Relaxed structures: amorphous Fe57B20Hf13Zr10

A learned potential made each cell by melting and quenching, and DFT then relaxed it at 0 K.

A cell of the glass, with its volume free (20 B, 57 Fe, 13 Hf and 10 Zr atoms), relaxed in r2SCAN:
100
Lattice="10.8636 0 0 0 10.8636 0 0 0 10.8636" pbc="T T T"
B 9.478 0.366 0.018
Hf 10.434 8.803 0.05
Fe 5.437 3.645 0.319
Fe 10.654 4.147 0.348
Fe 0.454 1.96 0.363
Fe 6.044 6.023 0.44
Fe 2.296 8.318 0.593
Fe 4.542 1.389 0.733
Fe 4 9.895 0.911
Fe 9.009 2.131 1.078
Fe 8.368 7.325 1.061
Fe 8.281 10.058 1.19
Hf 3.592 5.751 1.625
Hf 8.267 4.67 1.725
Fe 6.886 2.33 1.853
Fe 4.985 7.981 1.911
Fe 5.945 10.542 1.857
Fe 2.389 1.527 2.001
B 3.764 3.304 1.98
B 0.917 9.01 2.016
B 2.096 10.258 2.109
Hf 10.689 0.384 2.225
B 10.496 3.048 2.169
Fe 1.639 3.912 2.289
B 5.559 4.066 2.272
Zr 0.48 6.633 2.302
Fe 7.153 8.506 2.714
Fe 6.17 6.083 2.933
Fe 9.671 8.877 2.89
Fe 4.956 1.987 2.975
Fe 2.894 8.498 2.982
Fe 3.853 10.786 3.25
Fe 8.64 6.665 3.359
Hf 7.614 0.361 3.593
Fe 9.001 2.572 3.618
Fe 10.385 4.605 3.641
B 1.667 0.618 3.875
Fe 4.225 4.239 3.882
Fe 0.541 2.458 3.985
Fe 0.934 9.469 4.009
Fe 6.612 3.504 4.068
Fe 4.027 6.603 4.185
Fe 2.912 2.245 4.357
Zr 5.384 9.067 4.674
Fe 8.398 4.715 4.875
Fe 8.345 8.916 4.911
Fe 2.009 7.576 5.005
Hf 1.871 4.864 5.115
Hf 10.187 0.41 5.366
Hf 5.236 1.559 5.457
Zr 6.641 6.512 5.535
Zr 10.021 6.796 5.613
Fe 7.76 2.1 5.741
Hf 2.799 10.235 5.771
Fe 1.34 2.116 6.205
Fe 4.553 4.468 6.264
Fe 0.477 8.931 6.347
Fe 7.188 10.536 6.33
Fe 3.759 7.198 6.534
Zr 9.892 3.529 6.693
B 1.444 6.81 6.748
B 9.15 9.416 6.726
Fe 6.916 4.057 6.826
Fe 7.442 8.414 7.486
B 10.608 1.312 7.62
B 10.255 10.343 7.6
Fe 1.399 0.085 7.673
Fe 4.976 9.199 7.673
Fe 8.522 0.957 7.773
Zr 3.373 1.925 7.844
Fe 6.191 1.696 7.893
Fe 0.137 5.775 7.947
Fe 8.56 5.915 7.95
Hf 2.772 5.259 8.211
Fe 10.048 8.109 8.199
B 3.279 10.299 8.339
Zr 5.834 6.31 8.428
B 6.644 10.44 8.438
Fe 5.055 3.826 8.639
Hf 1.92 8.336 8.593
Fe 0.913 2.66 8.742
B 10.114 4.201 9.094
Fe 8.643 9.866 9.092
Fe 10.791 0.087 9.439
Fe 4.896 0.151 9.389
B 8.479 7.709 9.438
Fe 9.62 2.124 9.545
Zr 7.725 3.947 9.549
B 0.847 4.65 9.527
B 4.999 2.167 9.722
B 3.839 9.283 9.691
B 4.411 5.192 10.144
Fe 9.892 6.172 10.152
B 7.717 6.358 10.152
Fe 3.985 7.261 10.18
Hf 2.22 0.181 10.406
Hf 7.129 0.992 10.405
Zr 6.341 8.778 10.376
Zr 2.74 3.377 10.608
Fe 1.53 6.229 10.61

A cell of the glass, with its volume free (20 B, 57 Fe, 13 Hf and 10 Zr atoms), relaxed in r2SCAN:
100
Lattice="10.8515 0 0 0 10.8515 0 0 0 10.8515" pbc="T T T"
Fe 8.155 0.336 0.015
B 6.044 6.434 0.04
Fe 5.788 4.104 0.12
B 5.103 8.035 0.323
Fe 2.348 1.567 0.373
Fe 7.872 2.704 0.553
Fe 9.927 7.169 0.616
Fe 7.213 8.072 0.777
Zr 5.437 1.339 0.9
Hf 8.063 5.358 0.98
Fe 1.55 5.911 1.107
Zr 10.519 1.187 1.166
Fe 1.492 9.943 1.163
B 7.049 10.216 1.432
Fe 0.769 3.575 1.529
Hf 3.534 3.782 1.612
Fe 3.154 8.125 1.657
Zr 9.379 9.333 1.787
Fe 5.198 9.457 1.78
B 10.48 5.504 1.986
Fe 9.349 3.446 2.269
B 3.207 6.038 2.25
Fe 3.409 10.834 2.332
Hf 5.531 6.713 2.429
Fe 0.625 7.625 2.727
Fe 2.047 1.909 2.839
Hf 6.324 3.629 2.947
Hf 8.113 1.006 3.185
Fe 0.552 10.454 3.236
B 2.21 9.112 3.295
Fe 7.1 9.28 3.25
Fe 1.585 4.935 3.367
Hf 8.7 6.687 3.517
Fe 5.612 0.429 3.593
Fe 2.739 7.091 3.94
Fe 4.206 2.222 3.963
Fe 10.237 4.736 3.995
Fe 4.14 5.039 3.966
Hf 10.77 2.147 4.438
B 2.667 3.554 4.447
Fe 2.409 0.055 4.538
Fe 8.279 3.484 4.472
Hf 4.421 9.055 4.583
Fe 6.779 7.743 4.747
B 5.017 6.661 4.815
Zr 9.824 9.412 4.853
Fe 6.615 5.288 5.131
Fe 6.605 2.096 5.312
B 2.56 5.108 5.304
Fe 1.845 8.832 5.584
Fe 2.522 1.926 5.742
Zr 0.536 6.45 5.703
Zr 7.06 10.216 6
Fe 1.19 3.8 6.075
Fe 4.714 0.924 6.249
Fe 3.479 6.7 6.181
Fe 8.931 1.367 6.348
Hf 4.434 3.849 6.286
Fe 0.574 0.362 6.438
Hf 9.198 4.316 6.589
Hf 8.356 7.314 6.623
Fe 5.619 7.464 6.752
B 0.166 8.553 6.884
B 3.616 8.608 6.924
B 10.749 2.329 7.106
Fe 2.912 10.49 7.055
Fe 9.492 9.857 7.395
Fe 6.623 5.33 7.562
Fe 2.494 5.207 7.811
Fe 5.237 9.72 7.831
B 4.609 5.887 8.019
Zr 6.828 2.778 8.145
Fe 1.955 7.65 8.081
B 9.443 2.574 8.227
B 4.009 7.539 8.196
Fe 0.364 4.241 8.344
Zr 2.225 1.9 8.412
Fe 0.98 9.771 8.411
Fe 7.45 0.389 8.55
Zr 10.312 6.911 8.659
Fe 10.169 0.705 8.8
Fe 4.834 1.005 8.978
Fe 4.448 3.98 8.977
Fe 5.792 7.714 9.211
B 5.794 5.537 9.413
Fe 7.785 6.301 9.431
Hf 8.187 8.926 9.37
Fe 8.722 4.119 9.467
B 1.401 5.85 9.604
B 8.76 1.964 9.701
Fe 0.013 2.67 10.047
Zr 3.356 9.635 9.957
B 1.074 0.359 10.092
Fe 2.108 3.995 10.182
B 3.885 2.601 10.271
Hf 3.67 6.315 10.348
Fe 10.547 9.628 10.337
Fe 6.014 9.989 10.36
Fe 1.236 7.816 10.58
Fe 10.578 5.017 10.699

A cell of the glass, with its volume free (20 B, 57 Fe, 13 Hf and 10 Zr atoms), relaxed in r2SCAN:
100
Lattice="10.8802 0 0 0 10.8802 0 0 0 10.8802" pbc="T T T"
B 6.891 0.017 0.305
Fe 1.433 6.39 0.339
Fe 9.19 3.445 0.522
Hf 7.694 6.682 0.554
Zr 6.588 3.739 0.917
Zr 2.386 9.709 0.871
Fe 0.737 3.639 0.979
Fe 10.159 5.638 1.089
Zr 3.404 4.538 1.423
Fe 10.208 1.034 1.451
Hf 4.764 1.074 1.473
Hf 8.521 9.593 1.487
Fe 5.196 6.617 1.622
B 6.273 10.112 1.731
Fe 7.546 1.279 1.856
B 8.545 4.935 2.209
B 1.216 5.668 2.171
Fe 2.981 7.377 2.188
Hf 0.188 8.07 2.188
Zr 1.751 1.467 2.569
Fe 4.482 9.468 2.644
Fe 6.546 8.186 2.828
Fe 6.618 5.247 3.148
Fe 8.578 6.882 3.109
Fe 6.015 2.559 3.331
Hf 9.585 2.846 3.262
Fe 10.694 10.545 3.322
B 8.79 0.431 3.359
Fe 1.525 4.002 3.403
Fe 10.456 5.444 3.362
Fe 6.55 10.737 3.622
Fe 3.688 2.996 3.753
Fe 4.365 5.294 3.898
B 8.539 4.952 4.079
Fe 4.218 0.802 4.23
Fe 4.521 7.72 4.231
B 7.436 3.665 4.323
B 10.439 7.305 4.285
Hf 2.344 9.809 4.331
Hf 1.97 6.518 4.446
Hf 8.472 9.029 4.586
B 4.88 9.775 4.74
Fe 7.645 1.602 4.819
Fe 1.169 2.297 5.045
Fe 0.115 9.044 5.083
Fe 6.973 6.315 5.411
Fe 0.222 4.55 5.501
Fe 9.354 6.301 5.543
Fe 2.76 4.171 5.599
Zr 10.005 0.668 5.767
Fe 5.872 0.424 5.941
Hf 5.545 3.355 5.865
Fe 5.88 8.61 6.138
Fe 3.215 1.859 6.189
Zr 8.617 3.851 6.381
Fe 0.473 7.257 6.398
Fe 2.52 8.251 6.474
Zr 4.467 6.191 6.572
B 1.326 1.187 6.853
Fe 7.671 10.017 6.96
B 8.192 6.082 7.248
Fe 1.805 5.584 7.307
Zr 3.73 10.258 7.316
Fe 0.908 3.311 7.442
B 6.699 5.252 7.419
Fe 0.827 10.052 7.416
Fe 10.225 5.629 7.744
Zr 9.359 8.236 7.743
Hf 7.686 1.429 7.847
Fe 3.645 3.891 7.894
Fe 4.907 1.653 7.963
B 6.145 9.269 8.144
B 9.46 10.63 8.107
Fe 6.753 7.295 8.174
Fe 10.819 1.241 8.478
Fe 2.419 1.752 8.544
Fe 4.446 7.949 8.464
Fe 6.226 3.567 8.582
B 3.188 6.076 8.728
Fe 9.6 3.198 8.936
Hf 1.457 7.82 8.968
Fe 8.145 5.12 9.176
B 1.983 10.388 9.314
Fe 7.808 9.861 9.45
B 0.805 2.945 9.603
B 3.323 9.273 9.599
Hf 5.243 5.6 9.706
B 7.771 3.015 9.767
Fe 2.334 4.4 9.8
Fe 0.023 4.983 9.778
Fe 3.891 0.433 9.903
Fe 6.187 1.593 10.085
Fe 4.201 2.873 10.156
Hf 10.592 10.167 10.204
Fe 9.988 7.379 10.324
Fe 8.566 1.157 10.434
B 10.56 1.945 10.521
Fe 3.496 7.271 10.673
Zr 5.515 8.968 10.66
Fe 1.713 1.404 10.779

A cell of the glass, with its volume free (20 B, 57 Fe, 13 Hf and 10 Zr atoms), relaxed in r2SCAN:
100
Lattice="10.8281 0 0 0 10.8281 0 0 0 10.8281" pbc="T T T"
Fe 3.334 1.091 0.149
Fe 3.467 3.484 0.128
Fe 8.007 0.992 0.187
Fe 8.147 3.651 0.225
Zr 10.621 2.17 0.292
Hf 5.83 5.345 0.265
Fe 5.56 10.731 0.401
Fe 10.172 4.754 0.649
Fe 9.459 10.078 1.008
Fe 2.352 7.578 1.055
Hf 1.304 10.514 1.126
Fe 1.562 4.893 1.343
B 4.415 7.004 1.289
Fe 3.809 9.596 1.314
B 7.245 10.161 1.408
Fe 6.029 8.304 1.489
B 4.644 3.646 1.731
B 6.788 1.122 1.849
Fe 6.596 3.291 1.943
Fe 8.09 5.398 1.978
Fe 4.731 1.593 2.108
Hf 10.528 7.313 2.051
Fe 3.622 5.384 2.23
Fe 8.181 8.341 2.233
Fe 8.677 2.358 2.285
Hf 2.374 2.643 2.532
B 1.748 8.705 2.647
Fe 5.67 10.395 2.938
Fe 8.321 0.037 2.999
Fe 0.06 1.291 2.982
Fe 5.926 6.102 3.038
Fe 10.645 9.833 3.105
Hf 10.449 4.243 3.329
Fe 1.744 6.495 3.366
Hf 3.978 8.081 3.467
B 6.707 1.726 3.556
Fe 7.675 3.961 3.999
Hf 2.634 10.744 3.981
Fe 8.194 6.503 4.11
Fe 6.627 8.398 4.109
Zr 4.892 3.736 4.192
B 3.509 5.835 4.332
Fe 1.086 8.52 4.521
Fe 2.108 4.326 4.574
Fe 4.788 1.178 4.753
Fe 10.552 6.604 4.819
B 5.144 9.868 4.867
Fe 6.956 0.026 4.99
Zr 9.142 1.799 4.969
Fe 1.075 2.19 5.047
B 3.087 2.198 5.15
Zr 9.063 9.199 5.167
B 9.016 4.966 5.297
Fe 5.052 6.779 5.341
Fe 0.363 10.735 5.599
Fe 6.692 2.351 5.716
Fe 2.397 7.119 5.82
Fe 3.895 9.088 6.245
B 1.906 9.478 6.178
B 5.352 0.006 6.383
Zr 6.668 5.172 6.354
Zr 0.3 4.711 6.544
Fe 3.48 5.052 6.453
Fe 8.88 6.807 6.567
Fe 2.575 0.61 6.727
Fe 0.3 8.142 6.912
Hf 6.47 8.709 6.863
Fe 4.662 2.15 7.045
Fe 2.466 2.973 7.046
Fe 8.481 3.386 7.096
B 10.016 10.201 7.408
Hf 7.548 0.716 7.606
Fe 4.516 6.867 7.627
B 0.948 10.268 7.578
Zr 10.713 1.784 7.727
B 6.371 3.018 7.687
Fe 8.879 8.634 7.999
B 8.614 5.488 8.078
Fe 2.487 8.957 8.117
Fe 2.111 6.493 8.221
Fe 10.475 6.354 8.456
Fe 4.51 4.32 8.62
Fe 6.852 6.712 8.593
Hf 4.464 10.729 8.651
B 3.445 2.229 8.959
Fe 7.23 4.323 8.993
Fe 1.847 0.624 9.183
Fe 9.739 4.143 9.171
Hf 1.601 4.023 9.337
Fe 9.497 0.162 9.381
B 8.646 2.353 9.362
Zr 0.186 8.898 9.65
B 2.314 7.738 9.849
Zr 4.71 8.064 9.947
Hf 7.405 9.409 9.929
Zr 5.83 2.302 10.096
B 2.649 9.48 10.199
Fe 3.266 5.87 10.449
Hf 8.657 6.605 10.434
Fe 0.783 6.415 10.458
